Relaxed structures from a DFT study of SiH3 adsorbed on Si-terminated C49-TiSi2(021) (axes a < c < b)

They can include metastable forms and reference structures, such as a clean host or a free molecule. Learned potentials proposed many of the starting structures, and made any amorphous part.

A slab (H3Si61Ti30), relaxed in rev-vdW-DF2 with the first 50 atoms held:
94
Lattice="11.7086 0 0 -1.6479 11.592 0 0 0 25" pbc="T T F"
Si 1.822 2.099 6
Si 10.859 4.418 6
Si 8.188 6.736 6
Si 5.517 9.055 6
Si 2.845 11.373 6
Si 8.806 2.053 6.371
Si 6.135 4.371 6.371
Si 3.464 6.689 6.371
Si 0.793 9.008 6.371
Si 9.83 11.326 6.371
Ti 7.108 0.096 7.026
Ti 4.437 2.414 7.026
Ti 1.766 4.732 7.026
Ti -0.906 7.051 7.026
Ti 8.132 9.369 7.026
Ti 11.299 2.226 7.299
Ti 8.627 4.544 7.299
Ti 5.956 6.863 7.299
Ti 3.285 9.181 7.299
Ti 0.614 11.499 7.299
Si 9.6 0.269 7.954
Si 6.929 2.587 7.954
Si 4.258 4.906 7.954
Si 1.586 7.224 7.954
Si -1.085 9.543 7.954
Si 4.876 0.222 8.325
Si 2.205 2.541 8.325
Si -0.466 4.859 8.325
Si 8.571 7.177 8.325
Si 5.9 9.496 8.325
Si 0.732 0.844 9.162
Si 9.77 3.162 9.162
Si 7.098 5.481 9.162
Si 4.427 7.799 9.162
Si 1.756 10.117 9.162
Si 7.717 0.797 9.533
Si 5.045 3.115 9.533
Si 2.374 5.434 9.533
Si -0.297 7.752 9.533
Si 8.74 10.07 9.533
Ti 3.347 1.158 10.188
Ti 0.676 3.477 10.188
Ti 9.713 5.795 10.188
Ti 7.042 8.114 10.188
Ti 4.371 10.432 10.188
Ti 10.209 0.97 10.46
Ti 7.538 3.289 10.46
Ti 4.866 5.607 10.46
Ti 2.195 7.926 10.46
Ti -0.476 10.244 10.46
Si 5.844 1.34 11.136
Si 3.172 3.654 11.133
Si 0.5 5.973 11.133
Si 9.541 8.293 11.135
Si 6.872 10.617 11.155
Si 1.141 1.32 11.511
Si 10.184 3.634 11.511
Si 7.512 5.951 11.504
Si 4.807 8.237 11.482
Si 2.164 10.593 11.504
Si 8.711 1.938 12.325
Si 6.039 4.25 12.317
Si 3.356 6.565 12.328
Si 0.686 8.896 12.317
Si 9.729 11.216 12.325
Si 3.921 1.826 12.808
Si 1.254 4.143 12.803
Si 10.294 6.457 12.808
Si 7.634 8.779 12.839
Si 4.946 11.112 12.84
Ti 11.253 2.173 13.343
Ti 8.577 4.495 13.322
Ti 5.912 6.774 13.312
Ti 3.203 9.125 13.312
Ti 0.572 11.443 13.322
Ti 6.46 2.049 13.617
Ti 3.788 4.366 13.612
Ti 1.118 6.683 13.612
Ti 10.156 9.002 13.617
Ti 7.507 11.348 13.667
Si 5.672 9.234 14.251
Si 4.766 0.138 14.369
Si 2.12 2.454 14.366
Si -0.54 4.763 14.366
Si 8.502 7.056 14.368
Si 8.887 2.208 14.629
Si 6.214 4.468 14.63
Si 3.558 6.797 14.642
Si 0.878 9.099 14.63
Si 9.973 11.428 14.63
H 7.504 11.343 15.653
Si 6.533 10.227 16.146
H 7.406 9.348 16.975
H 5.537 10.973 16.967

A slab (H3Si61Ti30), relaxed in rev-vdW-DF2 with the first 50 atoms held:
94
Lattice="11.7086 0 0 -1.6479 11.592 0 0 0 25" pbc="T T F"
Si 1.822 2.099 6
Si 10.859 4.418 6
Si 8.188 6.736 6
Si 5.517 9.055 6
Si 2.845 11.373 6
Si 8.806 2.053 6.371
Si 6.135 4.371 6.371
Si 3.464 6.689 6.371
Si 0.793 9.008 6.371
Si 9.83 11.326 6.371
Ti 7.108 0.096 7.026
Ti 4.437 2.414 7.026
Ti 1.766 4.732 7.026
Ti -0.906 7.051 7.026
Ti 8.132 9.369 7.026
Ti 11.299 2.226 7.299
Ti 8.627 4.544 7.299
Ti 5.956 6.863 7.299
Ti 3.285 9.181 7.299
Ti 0.614 11.499 7.299
Si 9.6 0.269 7.954
Si 6.929 2.587 7.954
Si 4.258 4.906 7.954
Si 1.586 7.224 7.954
Si -1.085 9.543 7.954
Si 4.876 0.222 8.325
Si 2.205 2.541 8.325
Si -0.466 4.859 8.325
Si 8.571 7.177 8.325
Si 5.9 9.496 8.325
Si 0.732 0.844 9.162
Si 9.77 3.162 9.162
Si 7.098 5.481 9.162
Si 4.427 7.799 9.162
Si 1.756 10.117 9.162
Si 7.717 0.797 9.533
Si 5.045 3.115 9.533
Si 2.374 5.434 9.533
Si -0.297 7.752 9.533
Si 8.74 10.07 9.533
Ti 3.347 1.158 10.188
Ti 0.676 3.477 10.188
Ti 9.713 5.795 10.188
Ti 7.042 8.114 10.188
Ti 4.371 10.432 10.188
Ti 10.209 0.97 10.46
Ti 7.538 3.289 10.46
Ti 4.866 5.607 10.46
Ti 2.195 7.926 10.46
Ti -0.476 10.244 10.46
Si 5.842 1.336 11.133
Si 3.175 3.656 11.135
Si 9.539 8.295 11.135
Si 6.867 10.609 11.133
Si 0.506 5.98 11.153
Si 1.146 1.315 11.504
Si 10.15 3.601 11.481
Si 7.507 5.956 11.504
Si 4.836 8.276 11.511
Si 2.17 10.59 11.511
Si 8.699 1.928 12.328
Si 6.029 4.259 12.316
Si 3.364 6.579 12.325
Si 0.698 8.893 12.325
Si 9.734 11.205 12.316
Si 3.927 1.821 12.809
Si 1.267 4.142 12.84
Si 10.289 6.474 12.84
Si 7.616 8.781 12.809
Si 4.949 11.098 12.802
Ti 11.254 2.138 13.312
Ti 8.547 4.488 13.312
Ti 5.915 6.806 13.322
Ti 3.24 9.129 13.343
Ti 0.563 11.451 13.322
Ti 6.461 2.046 13.61
Ti 3.79 4.365 13.615
Ti 10.155 9.003 13.616
Ti 7.482 11.321 13.61
Ti 1.141 6.711 13.666
Si 11.015 4.598 14.253
Si 4.804 0.124 14.366
Si 2.136 2.42 14.369
Si 8.461 7.092 14.369
Si 5.813 9.41 14.366
Si 8.899 2.159 14.642
Si 6.22 4.462 14.63
Si 3.607 6.792 14.629
Si 0.874 9.164 14.629
Si 9.908 11.423 14.63
H 1.14 6.71 15.651
Si 0.17 5.593 16.147
H 1.047 4.715 16.973
H -0.823 6.338 16.972
